Relaxed structures: P4/mmm TaRu(110) on Pnma AlO2H(100)

5 cells of TaRu(110) on 6 of AlO2H(100), with [1-10] along [001]; the film is strained by +1.3% and +0.7% in the plane and −1.4% along its normal. The learned potential PET-MAD placed the film on the substrate, for up to three pairs of terminations. DFT then relaxed up to 6 Å on each side of the interface, with the rest of the substrate held and the rest of the film rigid, and the same atoms of each slab alone.

The interface (48 Al, 48 H, 96 O, 30 Ru and 30 Ta atoms), relaxed in r2SCAN+rVV10:
252
Lattice="0 4.3595 0 -17.0042 0 0 0 0 44.8" pbc="T T F"
H -16.294 1.529 7.033
H -13.46 1.529 7.033
H -10.626 1.529 7.033
H -7.792 1.529 7.033
H -4.958 1.529 7.033
H -2.124 1.529 7.033
O -16.295 0.562 7.066
O -13.461 0.562 7.066
O -10.627 0.562 7.066
O -7.793 0.562 7.066
O -4.958 0.562 7.066
O -2.124 0.562 7.066
Al -14.878 4.172 8.071
Al -12.044 4.172 8.071
Al -9.21 4.172 8.071
Al -6.376 4.172 8.071
Al -3.542 4.172 8.071
Al -0.708 4.172 8.071
O -16.295 3.039 8.48
O -13.461 3.039 8.48
O -10.627 3.039 8.48
O -7.793 3.039 8.48
O -4.959 3.039 8.48
O -2.125 3.039 8.48
O -14.878 0.897 9.513
O -12.044 0.897 9.513
O -9.21 0.897 9.513
O -6.376 0.897 9.513
O -3.542 0.897 9.513
O -0.708 0.897 9.513
Al -16.295 1.977 9.982
Al -13.461 1.977 9.982
Al -10.627 1.977 9.982
Al -7.793 1.977 9.982
Al -4.959 1.977 9.982
Al -2.125 1.977 9.982
H -14.88 3.987 10.517
H -12.046 3.987 10.517
H -9.212 3.987 10.517
H -6.378 3.987 10.517
H -3.544 3.987 10.517
H -0.71 3.987 10.517
O -14.878 3.042 10.837
O -12.044 3.042 10.837
O -9.21 3.042 10.837
O -6.376 3.042 10.837
O -3.542 3.042 10.837
O -0.708 3.042 10.837
O -16.296 1.313 11.856
O -13.462 1.313 11.856
O -10.628 1.313 11.856
O -7.794 1.313 11.856
O -4.96 1.313 11.856
O -2.125 1.313 11.856
H -16.296 0.367 12.197
H -13.462 0.367 12.197
H -10.628 0.367 12.197
H -7.794 0.367 12.197
H -4.96 0.367 12.197
H -2.125 0.367 12.197
Al -14.879 2.384 12.692
Al -12.045 2.384 12.692
Al -9.211 2.384 12.692
Al -6.377 2.384 12.692
Al -3.542 2.384 12.692
Al -0.709 2.384 12.692
O -16.296 3.457 13.206
O -13.462 3.457 13.206
O -10.628 3.457 13.206
O -7.794 3.457 13.206
O -4.96 3.457 13.206
O -2.125 3.457 13.206
O -14.879 1.278 14.183
O -12.045 1.278 14.183
O -9.211 1.278 14.183
O -6.377 1.278 14.183
O -3.542 1.278 14.183
O -0.709 1.278 14.183
Al -16.296 0.204 14.697
Al -13.462 0.204 14.697
Al -10.628 0.204 14.697
Al -7.794 0.204 14.697
Al -4.96 0.204 14.697
Al -2.125 0.204 14.697
H -14.879 2.547 15.192
H -12.045 2.547 15.192
H -9.211 2.547 15.192
H -6.377 2.547 15.192
H -3.542 2.547 15.192
H -0.709 2.547 15.192
O -14.879 3.492 15.533
O -12.045 3.492 15.533
O -9.211 3.492 15.533
O -6.377 3.492 15.533
O -3.542 3.492 15.533
O -0.709 3.492 15.533
O -16.296 0.867 16.544
O -13.462 0.867 16.544
O -10.628 0.867 16.544
O -7.794 0.867 16.544
O -4.96 0.867 16.544
O -2.125 0.867 16.544
H -16.296 1.812 16.886
H -13.462 1.812 16.886
H -10.628 1.812 16.886
H -7.794 1.812 16.886
H -4.96 1.812 16.886
H -2.125 1.812 16.886
Al -14.879 4.155 17.381
Al -12.045 4.155 17.381
Al -9.211 4.155 17.381
Al -6.377 4.155 17.381
Al -3.542 4.155 17.381
Al -0.709 4.155 17.381
O -16.296 3.082 17.894
O -13.462 3.082 17.894
O -10.628 3.082 17.894
O -7.794 3.082 17.894
O -4.96 3.082 17.894
O -2.125 3.082 17.894
O -14.879 0.902 18.872
O -12.045 0.902 18.872
O -9.211 0.902 18.872
O -6.377 0.902 18.872
O -3.542 0.902 18.872
O -0.709 0.902 18.872
Al -16.296 1.976 19.386
Al -13.462 1.976 19.386
Al -10.628 1.976 19.386
Al -7.794 1.976 19.386
Al -4.96 1.976 19.386
Al -2.125 1.976 19.386
H -14.879 3.992 19.881
H -12.045 3.992 19.881
H -9.211 3.992 19.881
H -6.377 3.992 19.881
H -3.542 3.992 19.881
H -0.709 3.992 19.881
O -14.879 3.047 20.222
O -12.045 3.047 20.222
O -9.211 3.047 20.222
O -6.377 3.047 20.222
O -3.542 3.047 20.222
O -0.709 3.047 20.222
O -16.276 1.314 21.201
O -2.146 1.306 21.207
O -13.449 1.319 21.256
O -10.614 1.334 21.282
O -7.796 1.332 21.287
O -4.97 1.317 21.272
H -16.292 0.365 21.517
H -2.129 0.359 21.523
H -13.458 0.38 21.622
H -10.624 0.397 21.648
H -4.962 0.378 21.634
H -7.783 0.394 21.652
Al -0.712 2.391 22.038
Al -14.874 2.396 22.05
Al -12.05 2.395 22.105
Al -9.204 2.439 22.075
Al -6.364 2.394 22.124
Al -3.542 2.377 22.084
O -16.308 3.464 22.514
O -2.117 3.453 22.535
O -13.483 3.473 22.6
O -10.635 3.479 22.62
O -7.781 3.482 22.63
O -4.923 3.458 22.634
O -0.717 1.293 23.451
O -14.914 1.297 23.569
O -12.064 1.258 23.635
O -3.498 1.279 23.611
O -9.211 1.308 23.663
O -6.35 1.253 23.652
Al -16.353 0.227 23.942
Al -2.067 0.195 23.968
Al -10.676 0.12 24.243
Al -13.536 0.194 24.174
Al -4.874 0.181 24.205
Al -7.74 0.121 24.258
H -9.209 2.115 24.315
H -15.039 2.55 24.436
H -12.147 2.434 24.464
H -6.273 2.428 24.48
H -3.346 2.583 24.597
O -12.171 3.414 24.834
O -15.074 3.502 24.808
O -9.215 3.479 24.844
O -6.248 3.406 24.851
O -3.302 3.523 24.94
O -0.687 3.98 25.082
H -0.619 3.095 25.611
Ta -15.5 3.283 26.887
Ta -12.357 3.354 26.925
Ta -9.214 3.365 26.856
Ta -6.075 3.371 26.944
Ru -0.197 1.324 27.108
Ru -13.941 1.176 27.208
Ru -7.653 1.184 27.244
Ru -4.547 1.186 27.232
Ta -2.903 3.333 27.182
Ru -10.821 1.177 27.256
Ta -2.279 1.152 28.911
Ta -15.867 1.136 29.105
Ru -0.397 3.341 29.11
Ta -9.216 1.176 29.228
Ru -14.159 3.339 29.245
Ta -12.514 1.168 29.303
Ta -5.913 1.178 29.301
Ru -10.867 3.352 29.291
Ru -7.623 3.357 29.295
Ru -4.369 3.354 29.252
Ta -2.387 3.338 31.034
Ru -3.935 1.163 31.346
Ru -0.674 1.152 31.301
Ta -16.022 3.331 31.319
Ru -14.377 1.159 31.372
Ru -10.845 1.169 31.399
Ru -7.571 1.173 31.41
Ta -12.598 3.345 31.448
Ta -9.213 3.35 31.427
Ta -5.799 3.352 31.438
Ta -15.998 1.165 33.495
Ta -12.597 1.165 33.495
Ta -9.197 1.165 33.495
Ta -5.796 1.165 33.495
Ta -2.395 1.165 33.495
Ru -14.299 3.345 33.479
Ru -10.898 3.345 33.479
Ru -7.497 3.345 33.479
Ru -4.096 3.345 33.479
Ru -0.695 3.345 33.479
Ru -14.305 1.164 35.571
Ru -10.904 1.164 35.571
Ru -7.503 1.164 35.571
Ru -4.102 1.164 35.571
Ru -0.701 1.164 35.571
Ta -15.998 3.345 35.69
Ta -12.597 3.345 35.69
Ta -9.197 3.345 35.69
Ta -5.796 3.345 35.69
Ta -2.395 3.345 35.69
Ru -14.287 3.344 37.634
Ru -10.886 3.344 37.634
Ru -7.486 3.344 37.634
Ru -4.085 3.344 37.634
Ru -0.684 3.344 37.634
Ta -15.992 1.167 37.805
Ta -12.591 1.167 37.805
Ta -9.19 1.167 37.805
Ta -5.789 1.167 37.805
Ta -2.388 1.167 37.805

The strained slab of P4/mmm TaRu(110) alone (30 Ru and 30 Ta atoms), relaxed in r2SCAN+rVV10:
60
Lattice="0 4.3595 0 -17.0042 0 0 0 0 24" pbc="T T F"
Ta -9.15 3.426 6.536
Ta -5.758 3.425 6.542
Ta -15.974 3.424 6.62
Ru -10.705 1.245 6.814
Ru -7.45 1.245 6.763
Ru -4.194 1.247 6.83
Ru -14.307 1.248 6.854
Ru -0.593 1.247 6.865
Ta -12.556 3.425 7.037
Ta -2.368 3.425 7.057
Ta -9.095 1.246 8.744
Ta -5.815 1.246 8.749
Ta -15.951 1.246 8.793
Ru -10.508 3.425 8.846
Ru -7.454 3.425 8.811
Ta -12.508 1.246 8.895
Ta -2.392 1.246 8.928
Ru -14.446 3.425 8.889
Ru -4.396 3.426 8.858
Ru -0.453 3.425 8.899
Ta -12.518 3.425 10.799
Ta -2.389 3.425 10.814
Ru -14.338 1.246 11.005
Ru -10.663 1.245 10.975
Ru -7.465 1.246 10.968
Ru -4.271 1.246 10.979
Ru -0.531 1.246 11.004
Ta -15.949 3.425 11.031
Ta -9.12 3.425 11.016
Ta -5.8 3.425 11.017
Ta -15.955 1.245 13.114
Ta -12.554 1.245 13.114
Ta -9.153 1.245 13.114
Ta -5.753 1.245 13.114
Ta -2.352 1.245 13.114
Ru -14.255 3.426 13.098
Ru -10.854 3.426 13.098
Ru -7.454 3.426 13.098
Ru -4.053 3.426 13.098
Ru -0.652 3.426 13.098
Ru -14.261 1.244 15.19
Ru -10.861 1.244 15.19
Ru -7.46 1.244 15.19
Ru -4.059 1.244 15.19
Ru -0.658 1.244 15.19
Ta -15.955 3.425 15.309
Ta -12.554 3.425 15.309
Ta -9.153 3.425 15.309
Ta -5.753 3.425 15.309
Ta -2.352 3.425 15.309
Ru -14.244 3.424 17.253
Ru -10.843 3.424 17.253
Ru -7.443 3.424 17.253
Ru -4.042 3.424 17.253
Ru -0.641 3.424 17.253
Ta -15.948 1.248 17.424
Ta -12.547 1.248 17.424
Ta -9.147 1.248 17.424
Ta -5.746 1.248 17.424
Ta -2.345 1.248 17.424
